Relaxed structures from a DFT study of interstitial Ru at the Lomer edge dislocation in Si (Fd-3m)

They can include metastable forms and reference structures, such as a clean host or a free molecule. Learned potentials proposed many of the starting structures, and made any amorphous part.

The defect in the dipole's cell (RuSi560, charge -2), relaxed in r2SCAN:
561
Lattice="19.118 -19.3038 -1.9265 19.1181 19.3038 1.9234 0 0 15.3992" pbc="T T T"
Si 19.214 -17.244 -0.005
Si 21.227 -15.86 -0.004
Si 17.397 -15.844 -0.007
Si 15.891 -11.695 -0.002
Si 19.632 -11.739 -0.003
Si 23.477 -11.719 -0.004
Si 12.127 -11.574 0
Si 14.048 -10.307 0.001
Si 17.779 -10.328 0
Si 21.552 -10.34 0
Si 25.453 -10.348 -0.002
Si 8.282 -6.482 0.003
Si 12.115 -6.482 0.002
Si 15.82 -6.318 0.002
Si 19.52 -6.197 0.004
Si 23.396 -6.159 0.009
Si 27.425 -5.973 -0.001
Si 10.198 -5.243 0.002
Si 6.503 -5.029 0.002
Si 13.894 -5.029 0.002
Si 17.564 -4.817 0.003
Si 21.376 -4.802 0.009
Si 25.28 -4.728 0.029
Si 33.411 -4.745 0.011
Si 9.002 -1.246 0.001
Si 11.38 -1.246 0.002
Si 5.429 -0.761 0
Si 14.947 -0.76 0.002
Si 1.571 -0.703 -0.002
Si 18.791 -0.698 0.008
Si 35.95 -0.657 -0.007
Si 22.621 -0.639 0.018
Si 32.052 -0.574 0.008
Si 31.35 -6.072 0.057
Si 29.482 -4.56 0.191
Si 26.28 -0.341 0.163
Ru 29.224 -2.771 1.686
Si 31.55 -2.023 1.824
Si 18.861 -18.59 1.919
Si 17.586 -14.49 1.918
Si 21.404 -14.488 1.921
Si 19.534 -13.107 1.922
Si 23.402 -13.123 1.922
Si 15.817 -13.014 1.919
Si 10.198 -9.026 1.928
Si 14.048 -9.023 1.927
Si 17.779 -8.992 1.926
Si 21.552 -8.951 1.927
Si 25.464 -8.908 1.919
Si 29.325 -8.897 1.922
Si 8.269 -7.757 1.928
Si 12.126 -7.757 1.927
Si 15.889 -7.632 1.928
Si 19.62 -7.565 1.928
Si 23.466 -7.561 1.931
Si 27.383 -7.441 1.913
Si 10.192 -3.996 1.927
Si 6.592 -3.726 1.927
Si 13.792 -3.728 1.928
Si 17.353 -3.46 1.928
Si 21.147 -3.43 1.93
Si 25.037 -3.304 1.93
Si 33.531 -3.31 1.909
Si 8.507 -2.479 1.927
Si 11.876 -2.48 1.927
Si 5.004 -2.096 1.925
Si 15.375 -2.095 1.927
Si 19.147 -2.046 1.93
Si 22.963 -2.009 1.929
Si 35.622 -2.021 1.911
Si 26.912 -1.91 1.87
Si 7.945 1.904 1.925
Si 12.434 1.904 1.928
Si 3.951 2.03 1.924
Si 16.422 2.033 1.932
Si 20.269 2.071 1.938
Si 34.539 2.09 1.905
Si 30.981 2.42 1.903
Si 27.614 2.454 1.921
Si 10.19 3.125 1.926
Si 6.052 3.355 1.924
Si 14.326 3.354 1.929
Si 18.263 3.448 1.932
Si 25.689 3.707 1.932
Si 32.906 3.68 1.912
Si 29.31 3.961 1.92
Si 8.263 7.505 1.924
Si 12.131 7.5 1.926
Si 16.037 7.575 1.926
Si 19.872 7.572 1.932
Si 23.614 7.618 1.931
Si 27.383 7.732 1.928
Si 14.066 8.942 1.928
Si 10.2 8.951 1.928
Si 17.956 8.964 1.928
Si 21.728 8.982 1.928
Si 25.462 8.999 1.928
Si 29.315 8.998 1.925
Si 23.698 12.985 1.926
Si 16.156 13.127 1.928
Si 20.006 13.102 1.926
Si 18.154 14.495 1.924
Si 21.955 14.485 1.924
Si 23.989 2.19 2.005
Si 22.04 3.528 1.967
Si 29.286 -4.399 3.518
Si 19.209 -17.247 3.843
Si 17.389 -15.852 3.838
Si 21.224 -15.86 3.846
Si 15.888 -11.7 3.847
Si 19.632 -11.74 3.848
Si 23.478 -11.718 3.846
Si 17.776 -10.332 3.85
Si 25.454 -10.345 3.844
Si 27.39 -5.959 3.812
Si 31.222 -5.963 3.804
Si 25.278 -4.721 3.833
Si 33.337 -4.732 3.814
Si 1.554 -0.705 3.847
Si 35.919 -0.665 3.835
Si 26.612 -0.566 3.823
Si 31.96 -0.617 3.752
Si 3.615 0.674 3.849
Si 34.086 0.741 3.814
Si 28.104 1.205 3.841
Si 30.499 1.184 3.835
Si 6.177 4.754 3.849
Si 33.009 4.992 3.836
Si 29.314 5.211 3.845
Si 8.234 6.056 3.85
Si 31.232 6.45 3.847
Si 22.143 15.844 3.848
Si 18.336 15.873 3.844
Si 20.341 17.253 3.845
Si 12.127 -11.579 3.85
Si 14.047 -10.31 3.851
Si 21.551 -10.341 3.85
Si 8.277 -6.48 3.853
Si 12.113 -6.48 3.852
Si 15.819 -6.318 3.853
Si 19.52 -6.195 3.854
Si 23.392 -6.151 3.852
Si 10.195 -5.242 3.852
Si 6.497 -5.028 3.852
Si 13.893 -5.029 3.853
Si 17.565 -4.818 3.852
Si 21.378 -4.801 3.852
Si 9.002 -1.244 3.851
Si 11.382 -1.245 3.853
Si 5.421 -0.762 3.85
Si 14.961 -0.761 3.854
Si 18.823 -0.701 3.857
Si 22.687 -0.656 3.858
Si 7.552 0.551 3.85
Si 12.83 0.551 3.852
Si 16.764 0.676 3.855
Si 20.632 0.72 3.858
Si 24.493 0.782 3.863
Si 10.192 4.588 3.851
Si 14.207 4.752 3.854
Si 18.096 4.817 3.858
Si 21.888 4.855 3.888
Si 25.609 5.012 3.854
Si 12.152 6.053 3.852
Si 16.102 6.176 3.855
Si 19.95 6.223 3.87
Si 23.68 6.304 3.856
Si 27.397 6.455 3.852
Si 14.087 10.347 3.871
Si 17.968 10.348 3.856
Si 21.735 10.314 3.855
Si 25.466 10.282 3.854
Si 16.058 11.73 3.855
Si 19.896 11.737 3.852
Si 23.626 11.673 3.853
Si 12.189 11.795 3.882
Si 29.31 -3.121 5.645
Si 27.38 -7.434 5.736
Si 33.464 -3.343 5.746
Si 31.561 -1.902 5.721
Si 34.522 2.079 5.743
Si 18.859 -18.592 5.766
Si 17.584 -14.493 5.763
Si 21.405 -14.488 5.77
Si 19.534 -13.108 5.77
Si 23.403 -13.121 5.771
Si 15.819 -13.013 5.773
Si 10.197 -9.025 5.777
Si 14.047 -9.023 5.776
Si 17.779 -8.993 5.775
Si 21.553 -8.947 5.775
Si 25.461 -8.902 5.765
Si 29.313 -8.889 5.762
Si 8.268 -7.756 5.777
Si 12.126 -7.757 5.777
Si 15.889 -7.632 5.777
Si 19.62 -7.565 5.777
Si 23.467 -7.555 5.774
Si 10.194 -3.995 5.776
Si 6.587 -3.724 5.776
Si 13.802 -3.725 5.777
Si 17.38 -3.459 5.777
Si 21.206 -3.43 5.778
Si 25.158 -3.334 5.768
Si 8.507 -2.479 5.776
Si 11.882 -2.48 5.777
Si 4.994 -2.098 5.774
Si 15.393 -2.097 5.777
Si 19.186 -2.049 5.779
Si 23.047 -2.014 5.778
Si 35.574 -2.021 5.758
Si 27.055 -1.89 5.763
Si 7.944 1.904 5.775
Si 12.44 1.903 5.777
Si 3.948 2.029 5.773
Si 16.436 2.029 5.78
Si 20.292 2.06 5.784
Si 24.084 2.101 5.792
Si 27.619 2.45 5.765
Si 30.997 2.437 5.755
Si 10.191 3.124 5.776
Si 6.05 3.354 5.774
Si 14.333 3.352 5.778
Si 18.28 3.441 5.78
Si 22.101 3.468 5.789
Si 25.701 3.706 5.778
Si 32.916 3.694 5.764
Si 29.313 3.96 5.768
Si 8.262 7.505 5.774
Si 12.129 7.501 5.776
Si 16.043 7.566 5.788
Si 19.869 7.579 5.791
Si 23.62 7.615 5.782
Si 27.388 7.727 5.78
Si 14.074 8.927 5.788
Si 10.196 8.953 5.77
Si 17.954 8.966 5.784
Si 21.732 8.979 5.78
Si 25.467 8.997 5.779
Si 29.317 8.996 5.776
Si 23.689 12.988 5.776
Si 16.112 13.148 5.768
Si 19.985 13.11 5.774
Si 18.123 14.5 5.766
Si 21.94 14.486 5.773
Si 29.318 -4.543 7.634
Si 19.214 -17.246 7.69
Si 21.227 -15.86 7.693
Si 17.399 -15.845 7.688
Si 15.89 -11.698 7.698
Si 19.634 -11.737 7.695
Si 23.479 -11.715 7.696
Si 12.125 -11.58 7.7
Si 14.046 -10.31 7.7
Si 17.778 -10.33 7.7
Si 21.554 -10.337 7.699
Si 25.455 -10.338 7.693
Si 8.278 -6.479 7.701
Si 12.115 -6.48 7.701
Si 15.824 -6.316 7.701
Si 19.527 -6.195 7.702
Si 23.399 -6.153 7.703
Si 27.359 -6.012 7.683
Si 31.278 -6.022 7.677
Si 10.197 -5.242 7.701
Si 6.497 -5.028 7.7
Si 13.897 -5.029 7.701
Si 17.573 -4.818 7.702
Si 21.389 -4.801 7.704
Si 25.289 -4.722 7.701
Si 33.345 -4.731 7.679
Si 9.004 -1.244 7.7
Si 11.385 -1.245 7.702
Si 5.419 -0.762 7.699
Si 14.969 -0.763 7.702
Si 1.552 -0.707 7.695
Si 18.838 -0.706 7.705
Si 22.713 -0.665 7.706
Si 35.914 -0.669 7.683
Si 26.658 -0.556 7.714
Si 31.968 -0.562 7.659
Si 7.552 0.55 7.699
Si 12.835 0.55 7.701
Si 3.614 0.673 7.697
Si 16.774 0.673 7.703
Si 20.648 0.713 7.706
Si 24.522 0.767 7.715
Si 34.1 0.758 7.677
Si 28.118 1.23 7.702
Si 30.504 1.223 7.697
Si 10.193 4.588 7.7
Si 6.177 4.755 7.698
Si 14.211 4.75 7.702
Si 18.108 4.806 7.707
Si 21.917 4.823 7.709
Si 25.612 5.004 7.705
Si 33.012 4.993 7.695
Si 29.317 5.201 7.7
Si 8.234 6.056 7.698
Si 12.152 6.052 7.7
Si 16.114 6.163 7.705
Si 19.97 6.2 7.705
Si 23.687 6.298 7.705
Si 27.401 6.447 7.703
Si 31.232 6.446 7.698
Si 21.729 10.318 7.701
Si 25.464 10.284 7.702
Si 14.049 10.394 7.689
Si 17.952 10.36 7.701
Si 16.04 11.746 7.691
Si 19.886 11.741 7.697
Si 23.622 11.674 7.7
Si 12.127 11.868 7.655
Si 22.126 15.844 7.697
Si 18.3 15.871 7.691
Si 20.318 17.252 7.694
Si 18.874 -18.588 9.615
Si 17.59 -14.486 9.612
Si 21.406 -14.488 9.619
Si 19.537 -13.104 9.618
Si 23.403 -13.121 9.62
Si 15.82 -13.012 9.624
Si 10.198 -9.026 9.626
Si 14.049 -9.023 9.624
Si 17.782 -8.991 9.624
Si 21.557 -8.945 9.626
Si 25.462 -8.905 9.625
Si 29.321 -8.9 9.621
Si 8.269 -7.757 9.625
Si 12.127 -7.757 9.625
Si 15.891 -7.632 9.625
Si 19.623 -7.563 9.626
Si 23.473 -7.549 9.632
Si 27.387 -7.441 9.627
Si 10.196 -3.995 9.626
Si 6.59 -3.725 9.625
Si 13.804 -3.726 9.626
Si 17.382 -3.46 9.627
Si 21.207 -3.431 9.631
Si 25.159 -3.333 9.638
Si 33.487 -3.345 9.61
Si 29.33 -3.103 9.596
Si 8.509 -2.479 9.625
Si 11.884 -2.48 9.626
Si 4.997 -2.097 9.624
Si 15.395 -2.097 9.627
Si 19.188 -2.049 9.631
Si 23.046 -2.013 9.636
Si 35.59 -2.018 9.612
Si 31.593 -1.895 9.6
Si 7.945 1.904 9.623
Si 12.441 1.902 9.626
Si 3.951 2.029 9.621
Si 16.437 2.028 9.627
Si 20.295 2.057 9.631
Si 24.08 2.106 9.635
Si 34.537 2.09 9.604
Si 31 2.434 9.639
Si 27.624 2.451 9.637
Si 10.192 3.125 9.624
Si 6.052 3.355 9.623
Si 14.334 3.352 9.626
Si 18.282 3.438 9.631
Si 22.1 3.47 9.631
Si 25.703 3.705 9.634
Si 32.918 3.693 9.625
Si 29.317 3.961 9.634
Si 8.262 7.51 9.621
Si 12.128 7.506 9.621
Si 16.035 7.576 9.618
Si 19.873 7.572 9.622
Si 23.617 7.615 9.626
Si 27.387 7.727 9.626
Si 14.063 8.945 9.608
Si 10.195 8.96 9.615
Si 17.955 8.963 9.618
Si 21.73 8.979 9.623
Si 25.465 8.996 9.625
Si 29.316 8.995 9.624
Si 23.688 12.989 9.624
Si 16.116 13.143 9.616
Si 19.984 13.109 9.621
Si 18.122 14.5 9.616
Si 21.938 14.486 9.622
Si 27.049 -1.883 9.671
Si 19.216 -17.244 11.542
Si 21.228 -15.859 11.543
Si 17.404 -15.837 11.535
Si 15.891 -11.696 11.548
Si 19.633 -11.739 11.545
Si 23.478 -11.718 11.546
Si 12.127 -11.575 11.55
Si 14.048 -10.307 11.549
Si 17.779 -10.329 11.549
Si 21.553 -10.339 11.548
Si 25.454 -10.345 11.548
Si 12.116 -6.481 11.55
Si 15.823 -6.318 11.55
Si 31.329 -6.058 11.522
Si 6.502 -5.029 11.549
Si 33.392 -4.743 11.537
Si 29.398 -4.597 11.502
Si 9.006 -1.244 11.549
Si 5.426 -0.762 11.547
Si 1.566 -0.705 11.544
Si 35.943 -0.667 11.536
Si 32.016 -0.567 11.536
Si 7.556 0.551 11.548
Si 3.622 0.675 11.546
Si 34.128 0.763 11.531
Si 10.192 4.59 11.548
Si 6.178 4.756 11.547
Si 14.207 4.753 11.549
Si 18.098 4.816 11.55
Si 21.901 4.839 11.544
Si 8.235 6.059 11.547
Si 12.152 6.056 11.546
Si 16.102 6.178 11.547
Si 19.958 6.212 11.546
Si 31.23 6.45 11.55
Si 17.965 10.348 11.543
Si 21.733 10.314 11.547
Si 25.465 10.282 11.549
Si 14.075 10.366 11.534
Si 16.055 11.734 11.536
Si 19.893 11.738 11.544
Si 23.624 11.672 11.547
Si 12.163 11.818 11.525
Si 22.131 15.843 11.546
Si 18.31 15.868 11.542
Si 20.325 17.253 11.543
Si 8.281 -6.481 11.55
Si 19.527 -6.195 11.552
Si 23.405 -6.145 11.562
Si 27.377 -5.999 11.569
Si 10.198 -5.243 11.55
Si 13.896 -5.029 11.55
Si 17.57 -4.817 11.553
Si 21.385 -4.798 11.56
Si 25.293 -4.702 11.582
Si 11.385 -1.246 11.55
Si 14.962 -0.762 11.551
Si 18.825 -0.702 11.554
Si 22.691 -0.661 11.561
Si 26.602 -0.519 11.608
Si 12.832 0.551 11.55
Si 16.766 0.676 11.552
Si 20.635 0.718 11.558
Si 24.486 0.789 11.566
Si 28.114 1.225 11.574
Si 30.506 1.194 11.571
Si 25.606 5.011 11.555
Si 33.011 4.997 11.551
Si 29.311 5.21 11.558
Si 23.679 6.303 11.552
Si 27.395 6.454 11.553
Si 18.879 -18.588 13.469
Si 17.587 -14.489 13.467
Si 21.405 -14.489 13.47
Si 19.535 -13.106 13.47
Si 23.402 -13.123 13.47
Si 15.82 -13.011 13.473
Si 10.198 -9.025 13.476
Si 14.049 -9.022 13.474
Si 17.781 -8.991 13.474
Si 21.554 -8.949 13.474
Si 25.462 -8.908 13.473
Si 29.325 -8.901 13.477
Si 8.268 -7.757 13.476
Si 12.126 -7.757 13.475
Si 15.89 -7.631 13.475
Si 19.622 -7.564 13.476
Si 23.47 -7.557 13.481
Si 27.391 -7.45 13.491
Si 10.197 -3.998 13.476
Si 6.6 -3.729 13.475
Si 13.794 -3.728 13.476
Si 17.354 -3.461 13.477
Si 21.141 -3.43 13.486
Si 29.939 -3.384 13.481
Si 33.684 -3.377 13.469
Si 25.008 -3.331 13.526
Si 8.514 -2.48 13.474
Si 11.879 -2.48 13.476
Si 5.017 -2.097 13.474
Si 15.377 -2.096 13.477
Si 19.145 -2.044 13.483
Si 22.956 -2.01 13.496
Si 35.702 -2.024 13.467
Si 31.866 -1.946 13.468
Si 7.946 1.905 13.473
Si 12.436 1.904 13.474
Si 3.953 2.03 13.471
Si 16.426 2.032 13.476
Si 20.274 2.069 13.478
Si 34.548 2.102 13.455
Si 24.025 2.155 13.471
Si 30.987 2.435 13.495
Si 27.608 2.457 13.498
Si 10.191 3.126 13.473
Si 6.053 3.355 13.472
Si 14.327 3.355 13.475
Si 18.266 3.448 13.476
Si 22.064 3.501 13.47
Si 25.688 3.713 13.483
Si 32.913 3.689 13.474
Si 29.306 3.963 13.485
Si 8.263 7.507 13.474
Si 12.13 7.502 13.474
Si 16.035 7.577 13.474
Si 19.872 7.572 13.474
Si 23.615 7.616 13.477
Si 27.383 7.731 13.477
Si 14.063 8.947 13.472
Si 10.199 8.954 13.475
Si 17.956 8.963 13.472
Si 21.728 8.98 13.474
Si 25.462 8.998 13.475
Si 29.315 8.997 13.475
Si 23.695 12.985 13.472
Si 16.146 13.127 13.461
Si 20 13.103 13.469
Si 18.145 14.496 13.467
Si 21.95 14.485 13.472
Si 26.616 -1.655 13.692
Si 28.635 -2.13 14.909
Si 7.556 0.552 15.399
Si 12.822 0.553 15.401
Si 3.625 0.675 15.398
Si 16.745 0.68 15.404
Si 20.59 0.728 15.408
Si 34.133 0.773 15.37
Si 30.483 1.147 15.387
Si 28.06 1.175 15.404
Si 10.192 4.588 15.399
Si 6.177 4.754 15.398
Si 14.207 4.752 15.401
Si 18.097 4.816 15.403
Si 21.9 4.84 15.409
Si 25.601 5.013 15.408
Si 33.011 4.997 15.396
Si 29.311 5.218 15.402
Si 8.235 6.056 15.399
Si 12.152 6.053 15.399
Si 16.103 6.176 15.401
Si 19.957 6.212 15.403
Si 23.677 6.307 15.405
Si 27.391 6.455 15.403
Si 31.232 6.453 15.398
Si 17.965 10.348 15.398
Si 21.733 10.315 15.399
Si 25.464 10.283 15.401
Si 14.068 10.379 15.4
Si 16.057 11.737 15.397
Si 19.894 11.739 15.398
Si 23.624 11.674 15.399
Si 12.153 11.839 15.412
Si 22.164 15.84 15.397
Si 18.39 15.858 15.395
Si 20.371 17.252 15.395
Si 24.299 0.938 15.467
